Relaxed surfaces of Rb2BeZn2Se4 (Ibam)

Miller indices refer to the conventional cell with roughly a = 5.9 Å, b = 11.5 Å, c = 13.9 Å. A slab's termination, or an adsorbate's site, needn't be the most stable one. Unless it was free, the lattice is the bulk crystal's, which may come from another functional.

A (001) slab (4 Be, 8 Rb, 16 Se and 8 Zn atoms), relaxed in r2SCAN:
36
Lattice="5.8935 0 0 0 11.1581 0 0 0 29.9019" pbc="T T F"
Rb 4.67 4.245 8.453
Rb 4.17 9.824 8.453
Se 4.692 1.404 10.107
Se 1.705 4.239 10.091
Se 4.148 6.983 10.107
Se 1.242 9.818 10.091
Be 0.029 0.02 11.444
Zn 2.936 2.474 11.399
Be 2.918 5.599 11.444
Zn 0.011 8.053 11.399
Zn 0.058 3.085 11.504
Zn 2.889 8.664 11.504
Se 1.29 1.344 12.814
Se 4.205 4.23 12.773
Se 1.656 6.923 12.814
Se 4.635 9.809 12.773
Rb 4.298 1.415 14.92
Rb 4.542 6.994 14.92
Rb 1.351 4.164 14.982
Rb 1.595 9.743 14.982
Se 1.258 1.349 17.129
Se 4.237 4.235 17.088
Se 1.689 6.928 17.129
Se 4.603 9.814 17.088
Zn 3.005 2.494 18.398
Zn 5.836 8.073 18.398
Zn 5.882 3.105 18.503
Be 2.975 5.559 18.458
Zn 2.958 8.684 18.503
Be 5.865 11.138 18.458
Se 4.652 1.34 19.811
Se 1.745 4.175 19.795
Se 4.188 6.919 19.811
Se 1.201 9.754 19.795
Rb 1.723 1.334 21.449
Rb 1.224 6.913 21.449

A (001) slab (4 Be, 8 Rb, 16 Se and 8 Zn atoms), relaxed in r2SCAN with the first 14 atoms held:
36
Lattice="5.8935 0 0 0 11.1581 0 0 0 27.75" pbc="T T F"
Rb 1.608 1.412 12.799
Rb 4.555 4.167 12.799
Rb 1.339 6.991 12.799
Rb 4.285 9.746 12.799
Se 4.637 1.354 14.951
Se 1.691 4.225 14.951
Se 4.203 6.933 14.951
Se 1.256 9.804 14.951
Be 0 0 16.299
Zn 2.947 2.491 16.299
Zn 0 3.088 16.299
Be 2.947 5.579 16.299
Zn 0 8.07 16.299
Zn 2.947 8.667 16.299
Se 1.209 1.327 8.245
Se 4.155 4.252 8.245
Se 1.738 6.906 8.245
Se 4.685 9.831 8.245
Zn 3.002 2.435 9.37
Zn 0.055 3.144 9.37
Zn 5.838 8.014 9.37
Zn 2.892 8.723 9.37
Be 0 0 9.597
Be 2.947 5.579 9.597
Se 4.595 1.36 10.926
Se 1.648 4.219 10.926
Se 4.245 6.939 10.926
Se 1.299 9.798 10.926
Se 1.274 1.354 17.717
Se 4.22 4.226 17.717
Se 1.673 6.933 17.717
Se 4.62 9.805 17.717
Rb 4.297 1.408 19.572
Rb 1.351 4.171 19.572
Rb 4.543 6.987 19.572
Rb 1.596 9.75 19.572

A (123) slab (8 Be, 16 Rb, 32 Se and 16 Zn atoms), relaxed in r2SCAN:
72
Lattice="9.4246 0 0 -2.9199 15.9658 0 0 0 26.9364" pbc="T T F"
Zn -0.629 10.664 8.469
Se 1.754 10.873 8.621
Be -1.226 14.593 8.615
Se 0.904 14.91 8.627
Se 0.165 0.085 8.695
Zn 1.053 2.273 8.677
Rb 6.36 1.66 8.808
Se -0.509 4.089 8.841
Rb 4.134 13.644 8.8
Se 3.268 3.202 8.896
Rb 5.728 5.765 8.864
Se 2.54 7.275 8.858
Se -1.968 12.564 8.963
Se -1.113 8.484 9.068
Rb 4.993 9.75 9.079
Zn 1.633 5.073 9.398
Be 1.091 8.828 9.637
Zn 0.749 12.719 9.798
Zn 1.081 15.436 11.027
Be 3.447 3.275 11.16
Zn 2.929 7.054 11.306
Se 5.653 3.645 11.686
Se 3.5 15.575 11.7
Rb -1.131 6.297 11.786
Rb 8.909 2.374 11.938
Se 1.287 8.914 11.93
Se 4.322 11.959 11.89
Se 2.07 4.88 11.976
Se 5.133 7.919 11.991
Rb -1.846 10.513 12.03
Rb -2.609 14.549 12.069
Se 2.853 1.274 12.158
Se 0.705 13.205 12.164
Zn 3.479 9.748 12.555
Be 2.914 13.588 12.684
Zn 5.275 1.441 12.869
Zn 5.881 4.13 14.068
Be 5.323 7.95 14.253
Zn 4.757 11.789 14.381
Se 8.304 4.297 14.779
Se 7.531 8.333 14.772
Rb 1.421 6.988 14.868
Rb 0.658 11.025 14.907
Se 3.103 13.618 14.946
Se 9.087 0.691 14.961
Rb 2.247 3.197 14.998
Se 3.915 9.578 15.047
Se 6.95 12.624 15.006
Rb -0.057 15.24 15.15
Se 4.736 5.962 15.236
Se 5.504 1.927 15.25
Zn 5.308 14.483 15.63
Be 7.71 2.296 15.776
Zn 7.155 6.102 15.91
Zn 7.487 8.818 17.138
Be -2.279 12.709 17.3
Zn 0.099 0.498 17.538
Rb 3.244 11.787 17.857
Se -0.075 13.053 17.869
Se 7.888 2.369 18.041
Se 0.78 8.974 17.973
Se 2.241 1.483 18.095
Rb 4.796 3.911 18.128
Rb 4.103 7.894 18.137
Se 5.696 14.263 18.078
Rb 2.509 15.772 18.072
Se 1.567 5.486 18.242
Zn 0.679 3.299 18.26
Se 7.333 6.627 18.309
Be 0.038 6.944 18.322
Se 6.483 10.664 18.315
Zn -0.559 10.873 18.467

A (010) slab (4 Be, 8 Rb, 16 Se and 8 Zn atoms), relaxed in r2SCAN:
36
Lattice="5.8935 0 0 0 14.0019 0 0 0 26.4602" pbc="T T F"
Rb 4.542 0 8.652
Rb 1.352 7.001 8.652
Se 1.665 2.113 9.132
Se 4.229 4.888 9.132
Se 4.229 9.114 9.132
Se 1.665 11.889 9.132
Zn 0 3.5 10.009
Zn 0 10.501 10.009
Be 2.947 3.5 10.211
Be 2.947 10.501 10.211
Rb 1.442 0 11.799
Se 4.349 2.137 11.769
Se 1.544 4.864 11.769
Rb 4.451 7.001 11.799
Se 1.544 9.138 11.769
Se 4.349 11.865 11.769
Zn 0 3.5 13.151
Zn 0 10.501 13.151
Zn 2.947 3.5 13.31
Zn 2.947 10.501 13.31
Rb 4.389 0 14.661
Se 1.402 2.137 14.691
Se 4.491 4.864 14.691
Rb 1.504 7.001 14.661
Se 4.491 9.138 14.691
Se 1.402 11.865 14.691
Be 0 3.5 16.249
Be 0 10.501 16.249
Zn 2.947 3.5 16.452
Zn 2.947 10.501 16.452
Se 4.611 2.113 17.328
Se 1.282 4.888 17.328
Se 1.282 9.114 17.328
Se 4.611 11.889 17.328
Rb 1.595 0 17.808
Rb 4.298 7.001 17.808

A (112) slab (6 Be, 12 Rb, 24 Se and 12 Zn atoms), relaxed in r2SCAN:
54
Lattice="9.4246 0 0 4.662 11.6856 0 0 0 28.4408" pbc="T T F"
Se 5.803 6.357 8.234
Rb 11.892 7.248 8.388
Be 6.346 8.446 8.428
Se 8.546 8.74 8.569
Se 4.821 9.854 8.855
Zn 7.85 6.519 9.336
Zn 1.023 0.286 9.412
Rb 11.029 11.295 9.39
Se 3.245 1.092 9.908
Se 8.893 2.007 10.06
Rb 5.635 3.62 10.443
Zn 1.606 2.742 10.912
Se 2.49 5.034 10.958
Zn 8.746 8.627 11.026
Se 8.339 6.129 11.604
Se 11.132 8.567 11.72
Rb 5.003 7.483 11.755
Be 3.447 0.559 12.109
Be 10.564 6.385 12.161
Se 7.533 10.053 12.562
Rb 13.58 11.173 12.601
Se 5.649 0.785 12.71
Se 2.057 1.894 13.322
Zn 2.907 4.171 13.287
Zn 9.963 10.042 13.303
Rb 8.236 3.252 13.511
Se 5.117 4.844 14.087
Se 10.702 5.81 14.354
Rb 7.583 7.402 14.93
Zn 5.856 0.612 15.138
Se 4.337 8.76 15.119
Zn 3.487 6.483 15.153
Se 10.169 9.869 15.731
Rb 6.9 11.167 15.84
Se 8.285 0.601 15.879
Be 5.254 4.269 16.279
Be 12.372 10.095 16.332
Se 4.687 2.087 16.721
Rb 1.391 3.171 16.686
Se 7.479 4.525 16.837
Zn 7.073 2.027 17.415
Se 3.904 5.62 17.482
Zn 4.788 7.912 17.529
Rb 10.183 7.034 17.998
Se 6.926 8.647 18.38
Se 12.573 9.562 18.533
Zn 5.371 10.368 19.029
Zn 7.969 4.135 19.105
Rb 9.452 11.045 19.051
Se 1.573 0.8 19.586
Se 7.272 1.914 19.872
Be 9.473 2.208 20.013
Rb 3.926 3.406 20.053
Se 10.015 4.297 20.207
